Relaxed surfaces of NiTiO3 (R-3)

Miller indices refer to the conventional cell with roughly a = 5.0 Å, c = 13.8 Å. A slab's termination, or an adsorbate's site, needn't be the most stable one. Unless it was free, the lattice is the bulk crystal's, which may come from another functional.

A (10-14) slab with NH3 added as an adsorbate (H3NNi12O36Ti12), relaxed in r2SCAN+U with the first 18 atoms held:
64
Lattice="5.0419 0 0 0 14.8388 0 0 0 22.6628" pbc="T T F"
O 1.496 1.559 6.169
O 1.495 8.979 6.168
O 4.234 2.642 6.857
O 0.658 6.323 6.917
O 4.235 10.061 6.856
O 0.658 13.742 6.916
Ti 0.168 0.675 7.157
Ti 0.168 8.095 7.157
Ni 0.038 4.393 7.27
Ni 0.038 11.812 7.269
Ti 2.596 2.159 7.462
Ti 2.597 9.577 7.461
O 3.368 0.316 7.766
Ni 2.429 5.962 7.772
O 3.368 7.735 7.766
Ni 2.43 13.381 7.772
O 1.864 3.959 7.867
O 1.864 11.379 7.867
O 0.99 1.239 8.685
O 0.989 8.659 8.681
O 4.037 5.074 8.813
O 4.041 12.488 8.811
O 3.248 2.385 9.532
O 3.247 9.802 9.525
O 1.691 6.02 9.647
O 1.699 13.431 9.65
Ni 2.514 0.47 9.847
Ti 2.521 4.042 9.821
Ni 2.525 7.884 9.806
Ti 2.524 11.469 9.818
Ti 5.025 5.673 10.328
Ni 5.022 9.257 10.347
Ti 5.029 13.084 10.328
Ni 5.034 1.828 10.369
O 0.81 3.709 10.511
O 0.817 11.118 10.51
O 4.299 7.339 10.634
O 4.308 14.747 10.621
O 3.502 4.654 11.344
O 3.518 12.054 11.337
O 1.529 1.053 11.54
O 1.516 8.481 11.48
O 0.635 5.769 12.29
O 0.651 13.173 12.289
O 4.163 1.991 12.359
Ni 0.059 3.765 12.371
O 4.179 9.406 12.399
Ni 0.081 11.18 12.383
Ti 4.97 0.141 12.673
Ti 4.952 7.567 12.695
Ni 2.46 5.35 12.875
Ni 2.479 12.741 12.871
Ti 2.34 9.047 13.001
Ti 2.367 1.679 13.116
O 1.813 3.435 13.268
O 3.316 7.082 13.314
O 1.848 10.813 13.251
O 3.34 14.455 13.291
O 0.947 0.759 14.038
O 1.011 8.158 13.995
H 4.376 1.557 15.076
N 3.376 1.754 15.157
H 2.949 0.999 15.679
H 3.241 2.615 15.672

A (10-14) slab with NH3 added as an adsorbate (H3NNi12O36Ti12, net moment 2 μB), relaxed in r2SCAN+U with the first 18 atoms held:
64
Lattice="5.0419 0 0 0 14.8388 0 0 0 22.6628" pbc="T T F"
O 1.496 1.559 6.169
O 1.495 8.979 6.168
O 4.234 2.642 6.857
O 0.658 6.323 6.917
O 4.235 10.061 6.856
O 0.658 13.742 6.916
Ti 0.168 0.675 7.157
Ti 0.168 8.095 7.157
Ni 0.038 4.393 7.27
Ni 0.038 11.812 7.269
Ti 2.596 2.159 7.462
Ti 2.597 9.577 7.461
O 3.368 0.316 7.766
Ni 2.429 5.962 7.772
O 3.368 7.735 7.766
Ni 2.43 13.381 7.772
O 1.864 3.959 7.867
O 1.864 11.379 7.867
O 0.993 1.245 8.679
O 0.998 8.661 8.682
O 4.034 5.067 8.798
O 4.056 12.49 8.819
O 3.243 2.396 9.53
O 3.264 9.799 9.537
O 1.634 6.011 9.615
O 1.723 13.432 9.654
Ni 2.557 0.472 9.8
Ti 2.471 4.059 9.822
Ni 2.534 7.862 9.809
Ti 2.55 11.466 9.825
Ti 4.977 5.629 10.341
Ti 0.008 13.09 10.332
Ni 5.041 1.853 10.364
Ni 0.003 9.244 10.362
O 0.847 11.116 10.521
O 0.766 3.721 10.641
O 4.35 14.753 10.626
O 4.326 7.334 10.668
O 3.39 4.768 11.239
O 3.558 12.067 11.351
O 1.6 1.072 11.487
O 1.553 8.457 11.492
O 4.341 2.025 12.34
O 0.711 13.192 12.308
O 0.664 5.68 12.36
O 4.224 9.394 12.42
Ni 0.13 11.177 12.397
Ni 0.141 3.788 12.49
Ti 0.05 0.174 12.69
Ti 4.994 7.538 12.704
Ni 2.543 5.296 12.897
Ni 2.54 12.771 12.887
Ti 2.497 1.611 13.003
Ti 2.381 9.037 13.01
O 3.366 7.067 13.343
O 1.9 10.813 13.254
O 3.419 14.558 13.3
O 2.28 3.343 13.456
O 1.098 0.795 14.01
O 1.056 8.139 14.001
N 4.812 3.838 14.368
H 3.82 3.632 14.517
H 0.357 3.096 14.746
H 0.022 4.714 14.815

A (10-14) slab with NH3 added as an adsorbate (H3NNi12O36Ti12, net moment 2 μB), relaxed in r2SCAN+U with the first 18 atoms held:
64
Lattice="5.0419 0 0 0 14.8388 0 0 0 22.6628" pbc="T T F"
O 1.496 1.559 6.169
O 1.495 8.979 6.168
O 4.234 2.642 6.857
O 0.658 6.323 6.917
O 4.235 10.061 6.856
O 0.658 13.742 6.916
Ti 0.168 0.675 7.157
Ti 0.168 8.095 7.157
Ni 0.038 4.393 7.27
Ni 0.038 11.812 7.269
Ti 2.596 2.159 7.462
Ti 2.597 9.577 7.461
O 3.368 0.316 7.766
Ni 2.429 5.962 7.772
O 3.368 7.735 7.766
Ni 2.43 13.381 7.772
O 1.864 3.959 7.867
O 1.864 11.379 7.867
O 0.997 1.242 8.677
O 0.99 8.655 8.681
O 4.043 5.074 8.813
O 4.038 12.483 8.832
O 3.254 2.388 9.522
O 3.247 9.803 9.535
O 1.7 6.014 9.648
O 1.697 13.434 9.647
Ni 2.539 0.458 9.797
Ti 2.53 4.051 9.82
Ni 2.533 7.881 9.799
Ti 2.534 11.479 9.846
Ni 5.034 1.844 10.338
Ti 5.033 5.664 10.331
Ni 5.025 9.254 10.348
Ti 0 13.083 10.357
O 0.822 3.706 10.509
O 0.809 11.118 10.511
O 4.307 7.327 10.634
O 4.322 14.765 10.618
O 3.52 4.642 11.341
O 3.479 12.073 11.386
O 1.54 1.07 11.464
O 1.52 8.451 11.472
O 0.656 5.75 12.295
O 0.621 13.183 12.276
O 4.203 1.992 12.383
Ni 0.097 3.754 12.387
O 4.194 9.389 12.399
Ni 0.082 11.183 12.382
Ti 4.978 0.125 12.648
Ti 4.966 7.545 12.694
Ni 2.482 5.309 12.888
Ti 2.371 1.612 12.983
Ti 2.358 8.999 12.987
Ni 2.569 12.641 13.073
O 1.846 10.756 13.238
O 1.868 3.383 13.251
O 3.326 7.061 13.308
O 3.355 14.526 13.277
O 1.043 0.711 13.992
O 1.022 8.132 13.995
N 1.977 13 14.936
H 1.554 13.935 14.868
H 1.312 12.317 15.276
H 2.75 13.056 15.587

A (10-14) slab with NH3 added as an adsorbate (H3NNi12O36Ti12), relaxed in r2SCAN+U with the first 18 atoms held:
64
Lattice="5.0419 0 0 0 14.8388 0 0 0 22.6628" pbc="T T F"
O 1.496 1.559 6.169
O 1.495 8.979 6.168
O 4.234 2.642 6.857
O 0.658 6.323 6.917
O 4.235 10.061 6.856
O 0.658 13.742 6.916
Ti 0.168 0.675 7.157
Ti 0.168 8.095 7.157
Ni 0.038 4.393 7.27
Ni 0.038 11.812 7.269
Ti 2.596 2.159 7.462
Ti 2.597 9.577 7.461
O 3.368 0.316 7.766
Ni 2.429 5.962 7.772
O 3.368 7.735 7.766
Ni 2.43 13.381 7.772
O 1.864 3.959 7.867
O 1.864 11.379 7.867
O 0.983 1.243 8.683
O 0.993 8.658 8.682
O 4.046 5.072 8.815
O 4.04 12.49 8.814
O 3.241 2.384 9.528
O 3.25 9.804 9.528
O 1.695 6.012 9.644
O 1.695 13.432 9.647
Ni 2.526 0.464 9.796
Ti 2.509 4.05 9.829
Ni 2.533 7.877 9.808
Ti 2.523 11.467 9.821
Ti 5.029 5.65 10.342
Ni 5.028 9.253 10.348
Ti 5.026 13.087 10.331
Ni 5.015 1.854 10.366
O 0.815 11.122 10.513
O 0.822 3.713 10.556
O 4.309 7.333 10.642
O 4.298 14.745 10.63
O 3.516 4.653 11.335
O 3.511 12.063 11.345
O 1.51 1.044 11.465
O 1.531 8.492 11.481
O 0.679 5.797 12.29
O 0.643 13.179 12.299
O 4.176 1.958 12.366
O 4.187 9.409 12.403
Ni 0.08 11.179 12.386
Ni 0.037 3.806 12.525
Ti 4.948 0.138 12.694
Ti 4.969 7.564 12.69
Ni 2.494 5.327 12.858
Ni 2.469 12.743 12.885
Ti 2.349 1.604 12.968
Ti 2.35 9.051 13.004
O 1.905 3.375 13.28
O 3.343 7.068 13.329
O 1.851 10.818 13.253
O 3.307 14.498 13.313
O 0.996 0.761 13.993
O 1.031 8.157 13.997
N 4.489 4.031 14.519
H 3.533 3.756 14.731
H 0.082 3.352 14.931
H 4.671 4.934 14.943

A (10-14) slab with NH3 added as an adsorbate (H3NNi12O36Ti12), relaxed in r2SCAN+U with the first 18 atoms held:
64
Lattice="5.0419 0 0 0 14.8388 0 0 0 22.6628" pbc="T T F"
O 1.496 1.559 6.169
O 1.495 8.979 6.168
O 4.234 2.642 6.857
O 0.658 6.323 6.917
O 4.235 10.061 6.856
O 0.658 13.742 6.916
Ti 0.168 0.675 7.157
Ti 0.168 8.095 7.157
Ni 0.038 4.393 7.27
Ni 0.038 11.812 7.269
Ti 2.596 2.159 7.462
Ti 2.597 9.577 7.461
O 3.368 0.316 7.766
Ni 2.429 5.962 7.772
O 3.368 7.735 7.766
Ni 2.43 13.381 7.772
O 1.864 3.959 7.867
O 1.864 11.379 7.867
O 0.996 1.238 8.679
O 0.989 8.657 8.682
O 4.042 5.072 8.81
O 4.04 12.488 8.83
O 3.253 2.385 9.521
O 3.245 9.805 9.536
O 1.699 6.014 9.644
O 1.692 13.431 9.653
Ni 2.539 0.458 9.8
Ti 2.531 4.051 9.819
Ni 2.528 7.88 9.802
Ti 2.53 11.476 9.848
Ni 5.033 1.845 10.338
Ti 5.032 5.665 10.328
Ni 5.022 9.247 10.351
Ti 5.031 13.076 10.354
O 0.822 3.705 10.504
O 0.807 11.119 10.518
O 4.299 7.325 10.631
O 4.32 14.757 10.63
O 3.519 4.645 11.337
O 3.487 12.072 11.378
O 1.542 1.071 11.468
O 1.51 8.447 11.473
O 0.656 5.748 12.287
O 0.636 13.18 12.313
O 4.211 2.011 12.364
Ni 0.102 3.764 12.382
O 4.178 9.381 12.403
Ni 0.066 11.161 12.381
Ti 4.98 0.158 12.661
Ti 4.955 7.537 12.696
Ni 2.482 5.31 12.889
Ti 2.381 1.625 12.981
Ti 2.34 8.993 12.995
Ni 2.461 12.708 13.045
O 1.806 10.726 13.25
O 1.876 3.395 13.251
O 3.322 7.048 13.316
O 3.355 14.598 13.306
O 1.036 0.745 13.997
O 1.011 8.108 13.999
N 1.969 13.036 15.014
H 1.527 13.961 14.971
H 1.337 12.345 15.397
H 2.767 13.114 15.631
